Relaxed structures: Fm-3m Co2MnSi(111) on F-43m BAs(111)B

3 cells of Co2MnSi(111) on 4 of BAs(111)B, with [11-2] along [10-1]; the film is strained by −0.9% and −0.9% in the plane and +1.1% along its normal. The learned potential PET-MAD placed the film on the substrate, for up to three pairs of terminations. DFT then relaxed up to 6 Å on each side of the interface, with the rest of the substrate held and the rest of the film rigid, and the same atoms of each slab alone.

The interface (32 As, 32 B, 24 Co, 12 Mn and 12 Si atoms), relaxed in r2SCAN+rVV10:
112
Lattice="6.7606 0 0 -3.3803 5.8548 0 0 0 48" pbc="T T F"
B 1.694 1.057 7.142
B 0.07 3.866 7.141
B 3.316 3.871 7.143
As -0.113 1.885 7.284
As 3.495 1.893 7.282
As -1.687 4.883 7.343
As 1.692 5.016 7.282
B -0.004 1.949 9.431
B 3.39 1.949 9.432
B 1.693 4.89 9.431
B -1.687 4.881 9.489
As -0.001 0.005 10.138
As 3.387 0.005 10.137
As -1.688 2.926 10.137
As 1.693 2.931 10.123
B 0 0 12.195
B 3.38 0 12.195
B -1.69 2.927 12.195
B 1.69 2.927 12.195
As 1.69 0.976 12.885
As 5.07 0.976 12.885
As 0 3.903 12.885
As 3.38 3.903 12.885
B 1.69 0.976 14.955
B 5.07 0.976 14.955
B 0 3.903 14.955
B 3.38 3.903 14.955
As 0 1.952 15.645
As 3.38 1.952 15.645
As -1.69 4.879 15.645
As 1.69 4.879 15.645
B 0 1.952 17.715
B 3.38 1.952 17.715
B -1.69 4.879 17.715
B 1.69 4.879 17.715
As 0 0 18.405
As 3.38 0 18.405
As -1.69 2.927 18.405
As 1.69 2.927 18.405
B 0 0 20.475
B 3.38 0 20.475
B -1.69 2.927 20.475
B 1.69 2.927 20.475
As 1.69 0.976 21.165
As 5.07 0.976 21.165
As 0 3.903 21.165
As 3.38 3.903 21.165
B 1.683 0.975 23.222
B 5.07 0.978 23.235
B -0.004 3.902 23.241
B 3.378 3.905 23.234
As 0.001 1.945 23.935
As 3.37 1.946 23.901
As -1.695 4.885 23.919
As 1.685 4.884 23.927
B -0.005 1.93 26.022
B 3.387 1.959 25.952
B -1.694 4.883 25.982
B 1.665 4.899 26.008
As 3.341 0.037 26.715
As -1.691 2.932 26.658
As 1.704 2.934 26.67
As 3.372 5.807 26.741
B 1.886 2.99 28.738
Mn 0.586 1.058 28.936
Mn 4.32 2.987 28.953
Mn 0.632 5.005 28.962
Co 2.907 1.171 29.786
Co 2.928 4.839 29.761
Co -0.293 3.024 29.945
Si 5.229 1.05 30.532
Si -1.528 4.967 30.543
Si 1.87 3.013 30.791
Co 0.722 1.031 31.401
Co 4.146 3.007 31.413
Co 0.728 4.986 31.414
Mn 2.985 1.061 32.215
Mn 2.99 4.956 32.209
Mn -0.383 3.008 32.267
Co 5.241 1.054 33.027
Co -1.52 4.963 33.031
Co 1.866 3.009 33.09
Si 0.728 1.045 33.844
Si 4.123 3.006 33.848
Si 0.73 4.971 33.849
Co 2.986 1.056 34.652
Co -0.394 3.008 34.652
Co 2.986 4.959 34.652
Mn 5.24 1.056 35.465
Mn 1.859 3.008 35.465
Mn -1.521 4.959 35.465
Co 0.733 1.056 36.278
Co 4.113 3.008 36.278
Co 0.733 4.959 36.278
Si 2.986 1.056 37.091
Si -0.394 3.008 37.091
Si 2.986 4.959 37.091
Co 5.24 1.056 37.903
Co 1.859 3.008 37.903
Co -1.521 4.959 37.903
Mn 0.733 1.056 38.716
Mn 4.113 3.008 38.716
Mn 0.733 4.959 38.716
Co 2.986 1.056 39.529
Co -0.394 3.008 39.529
Co 2.986 4.959 39.529
Si 5.24 1.056 40.342
Si 1.859 3.008 40.342
Si -1.521 4.959 40.342
Co 0.733 1.056 41.155
Co 4.113 3.008 41.155
Co 0.733 4.959 41.155

The strained slab of Fm-3m Co2MnSi(111) alone (24 Co, 12 Mn and 12 Si atoms), relaxed in r2SCAN+rVV10:
48
Lattice="6.7606 0 0 -3.3803 5.8548 0 0 0 25.6" pbc="T T F"
Mn 1.047 1.81 6.598
Mn 4.428 3.762 6.598
Mn 1.047 5.713 6.598
Co 3.301 1.81 7.589
Co -0.079 3.762 7.589
Co 3.301 5.713 7.589
Si 5.554 1.81 8.374
Si 2.174 3.761 8.374
Si -1.206 5.713 8.374
Co 1.047 1.81 9.133
Co 4.427 3.761 9.133
Co 1.047 5.713 9.133
Mn 3.3 1.808 9.979
Mn -0.08 3.76 9.979
Mn 3.3 5.712 9.979
Co 5.553 1.808 10.793
Co 2.173 3.759 10.793
Co -1.208 5.711 10.793
Si 1.046 1.807 11.58
Si 4.426 3.759 11.58
Si 1.046 5.71 11.58
Co 3.299 1.807 12.394
Co -0.081 3.759 12.394
Co 3.299 5.71 12.394
Mn 5.553 1.807 13.206
Mn 2.172 3.759 13.206
Mn -1.208 5.71 13.206
Co 1.046 1.807 14.019
Co 4.426 3.759 14.019
Co 1.046 5.71 14.019
Si 3.299 1.807 14.832
Si -0.081 3.759 14.832
Si 3.299 5.71 14.832
Co 5.553 1.807 15.645
Co 2.172 3.759 15.645
Co -1.208 5.71 15.645
Mn 1.046 1.807 16.458
Mn 4.426 3.759 16.458
Mn 1.046 5.71 16.458
Co 3.299 1.807 17.27
Co -0.081 3.759 17.27
Co 3.299 5.71 17.27
Si 5.553 1.807 18.083
Si 2.172 3.759 18.083
Si -1.208 5.71 18.083
Co 1.046 1.807 18.896
Co 4.426 3.759 18.896
Co 1.046 5.71 18.896

The interface (32 As, 32 B, 24 Co, 12 Mn and 12 Si atoms), relaxed in r2SCAN+rVV10:
112
Lattice="6.7606 0 0 -3.3803 5.8548 0 0 0 48" pbc="T T F"
B 1.694 1.057 7.096
B 0.07 3.866 7.095
B 3.316 3.871 7.098
As -0.113 1.885 7.239
As 3.495 1.893 7.236
As 1.692 5.016 7.237
As -1.687 4.883 7.298
B -0.004 1.949 9.386
B 3.39 1.949 9.387
B -1.687 4.881 9.443
B 1.693 4.89 9.386
As -0.001 0.005 10.092
As 3.387 0.005 10.092
As -1.688 2.926 10.092
As 1.693 2.931 10.078
B 0 0 12.15
B 3.38 0 12.15
B -1.69 2.927 12.15
B 1.69 2.927 12.15
As 1.69 0.976 12.84
As 5.07 0.976 12.84
As 0 3.903 12.84
As 3.38 3.903 12.84
B 1.69 0.976 14.91
B 5.07 0.976 14.91
B 0 3.903 14.91
B 3.38 3.903 14.91
As 0 1.952 15.6
As 3.38 1.952 15.6
As -1.69 4.879 15.6
As 1.69 4.879 15.6
B 0 1.952 17.67
B 3.38 1.952 17.67
B -1.69 4.879 17.67
B 1.69 4.879 17.67
As 0 0 18.36
As 3.38 0 18.36
As -1.69 2.927 18.36
As 1.69 2.927 18.36
B 0 0 20.43
B 3.38 0 20.43
B -1.69 2.927 20.43
B 1.69 2.927 20.43
As 1.69 0.976 21.12
As 5.07 0.976 21.12
As 0 3.903 21.12
As 3.38 3.903 21.12
B 1.69 0.975 23.192
B 5.069 0.978 23.177
B -0.002 3.905 23.191
B 3.381 3.906 23.191
As -0.009 1.946 23.873
As 3.389 1.95 23.874
As -1.691 4.88 23.884
As 1.687 4.89 23.873
B -0.016 1.918 25.943
B 3.419 1.96 25.942
B -1.692 4.883 25.946
B 1.665 4.914 25.942
As 1.689 2.931 26.553
As 3.343 0.03 26.691
As -1.65 2.949 26.693
As 3.374 5.813 26.694
B 1.692 2.934 28.583
Co 0.588 1.034 28.748
Co 3.889 2.936 28.749
Co 0.591 4.847 28.748
Mn 2.83 0.953 29.561
Mn -0.601 2.945 29.558
Mn 2.838 4.92 29.56
Co 5.069 0.989 30.404
Co -1.692 4.891 30.418
Co 1.689 2.941 30.466
Si 0.551 0.972 31.206
Si 3.961 2.939 31.207
Si 0.553 4.909 31.206
Co 2.81 0.997 32.004
Co -0.555 2.94 32.003
Co 2.81 4.882 32.002
Mn 5.069 0.989 32.816
Mn -1.692 4.891 32.821
Mn 1.688 2.94 32.855
Co 0.559 0.985 33.633
Co 3.945 2.94 33.634
Co 0.56 4.895 33.633
Si 2.814 0.987 34.435
Si -0.566 2.939 34.435
Si 2.814 4.89 34.435
Co 5.068 0.987 35.248
Co 1.687 2.939 35.248
Co -1.693 4.89 35.248
Mn 0.561 0.987 36.06
Mn 3.941 2.939 36.06
Mn 0.561 4.89 36.06
Co 2.814 0.987 36.873
Co -0.566 2.939 36.873
Co 2.814 4.89 36.873
Si 5.068 0.987 37.686
Si 1.687 2.939 37.686
Si -1.693 4.89 37.686
Co 0.561 0.987 38.499
Co 3.941 2.939 38.499
Co 0.561 4.89 38.499
Mn 2.814 0.987 39.312
Mn -0.566 2.939 39.312
Mn 2.814 4.89 39.312
Co 5.068 0.987 40.124
Co 1.687 2.939 40.124
Co -1.693 4.89 40.124
Si 0.561 0.987 40.937
Si 3.941 2.939 40.937
Si 0.561 4.89 40.937

The strained slab of Fm-3m Co2MnSi(111) alone (24 Co, 12 Mn and 12 Si atoms), relaxed in r2SCAN+rVV10:
48
Lattice="6.7606 0 0 -3.3803 5.8548 0 0 0 25.6" pbc="T T F"
Co 0.545 1.015 6.8
Co 3.925 2.966 6.8
Co 0.545 4.918 6.8
Mn 2.798 1.015 7.59
Mn -0.582 2.966 7.59
Mn 2.798 4.918 7.59
Co 5.052 1.014 8.359
Co 1.671 2.966 8.359
Co -1.709 4.918 8.359
Si 0.545 1.015 9.151
Si 3.925 2.967 9.151
Si 0.545 4.918 9.151
Co 2.799 1.016 9.997
Co -0.582 2.967 9.997
Co 2.799 4.919 9.997
Mn 5.052 1.016 10.775
Mn 1.672 2.967 10.775
Mn -1.708 4.919 10.775
Co 0.545 1.015 11.593
Co 3.925 2.967 11.593
Co 0.545 4.918 11.593
Si 2.799 1.015 12.394
Si -0.582 2.967 12.394
Si 2.799 4.919 12.394
Co 5.052 1.015 13.206
Co 1.672 2.967 13.206
Co -1.708 4.919 13.206
Mn 0.545 1.015 14.019
Mn 3.925 2.967 14.019
Mn 0.545 4.919 14.019
Co 2.799 1.015 14.832
Co -0.582 2.967 14.832
Co 2.799 4.919 14.832
Si 5.052 1.015 15.645
Si 1.672 2.967 15.645
Si -1.708 4.919 15.645
Co 0.545 1.015 16.458
Co 3.925 2.967 16.458
Co 0.545 4.919 16.458
Mn 2.799 1.015 17.27
Mn -0.582 2.967 17.27
Mn 2.799 4.919 17.27
Co 5.052 1.015 18.083
Co 1.672 2.967 18.083
Co -1.708 4.919 18.083
Si 0.545 1.015 18.896
Si 3.925 2.967 18.896
Si 0.545 4.919 18.896

The interface (32 As, 32 B, 24 Co, 12 Mn and 12 Si atoms), relaxed in r2SCAN+rVV10:
112
Lattice="6.7606 0 0 -3.3803 5.8548 0 0 0 48" pbc="T T F"
As -1.663 2.957 6.648
B -0.207 2.083 8.148
B 3.592 2.073 8.136
B -1.673 4.651 8.2
B 1.708 4.896 8.431
As 0.042 0.033 8.66
As 3.377 0.029 8.66
As 1.701 2.927 8.661
As 5.051 2.939 9.294
B 0.003 0.014 10.865
B 3.379 0.015 10.864
B 1.688 2.916 10.882
B 5.073 2.915 11.213
As 5.07 0.942 11.644
As 1.693 0.97 11.583
As 0.022 3.932 11.64
As 3.355 3.919 11.636
B 1.69 0.976 13.698
B 5.07 0.976 13.698
B 0 3.903 13.698
B 3.38 3.903 13.698
As 0 1.952 14.388
As 3.38 1.952 14.388
As -1.69 4.879 14.388
As 1.69 4.879 14.388
B 0 1.952 16.458
B 3.38 1.952 16.458
B -1.69 4.879 16.458
B 1.69 4.879 16.458
As 0 0 17.148
As 3.38 0 17.148
As -1.69 2.927 17.148
As 1.69 2.927 17.148
B 0 0 19.218
B 3.38 0 19.218
B -1.69 2.927 19.218
B 1.69 2.927 19.218
As 1.69 0.976 19.908
As 5.07 0.976 19.908
As 0 3.903 19.908
As 3.38 3.903 19.908
B 1.69 0.976 21.978
B 5.07 0.976 21.978
B 0 3.903 21.978
B 3.38 3.903 21.978
As 0 1.952 22.668
As 3.38 1.952 22.668
As -1.69 4.879 22.668
As 1.69 4.879 22.668
B -0.026 1.96 24.732
B -1.67 4.9 24.731
B 1.697 4.852 24.73
B 3.38 1.951 24.75
As 6.759 0 25.396
As 1.659 2.898 25.438
As -1.701 2.971 25.437
As 0.044 5.842 25.437
B 6.758 0 27.45
B 1.55 2.872 27.494
B -1.672 3.078 27.495
B 0.119 5.763 27.495
As 1.784 0.822 28.161
As 5.154 1.137 28.167
As 3.198 3.898 28.168
Mn 0.001 3.902 28.617
Mn 0 0.006 29.771
Mn 3.369 1.946 29.797
Co -1.088 2.016 30.555
Co 2.178 3.914 30.559
Co -1.097 5.774 30.558
Si 4.526 0.023 31.356
Si 1.13 1.926 31.351
Si 4.469 3.909 31.363
Co -0.005 3.904 31.95
Co 6.755 0.003 32.164
Co 3.373 1.951 32.163
Mn -1.12 1.976 32.962
Mn 2.22 3.904 32.963
Mn -1.12 5.832 32.964
Co 4.506 0.011 33.767
Co 1.126 1.944 33.767
Co 4.488 3.904 33.769
Si 6.753 0.001 34.591
Si 3.373 1.952 34.594
Si -0.007 3.904 34.573
Co 2.246 0.002 35.381
Co 5.627 1.953 35.381
Co 2.246 3.905 35.381
Mn 4.5 0.002 36.194
Mn 1.12 1.953 36.194
Mn 4.5 3.905 36.194
Co 6.753 0.002 37.007
Co 3.373 1.953 37.007
Co -0.007 3.905 37.007
Si 2.246 0.002 37.82
Si 5.627 1.953 37.82
Si 2.246 3.905 37.82
Co 4.5 0.002 38.633
Co 1.12 1.953 38.633
Co 4.5 3.905 38.633
Mn 6.753 0.002 39.445
Mn 3.373 1.953 39.445
Mn -0.007 3.905 39.445
Co 2.246 0.002 40.258
Co 5.627 1.953 40.258
Co 2.246 3.905 40.258
Si 4.5 0.002 41.071
Si 1.12 1.953 41.071
Si 4.5 3.905 41.071
Co 6.753 0.002 41.884
Co 3.373 1.953 41.884
Co -0.007 3.905 41.884
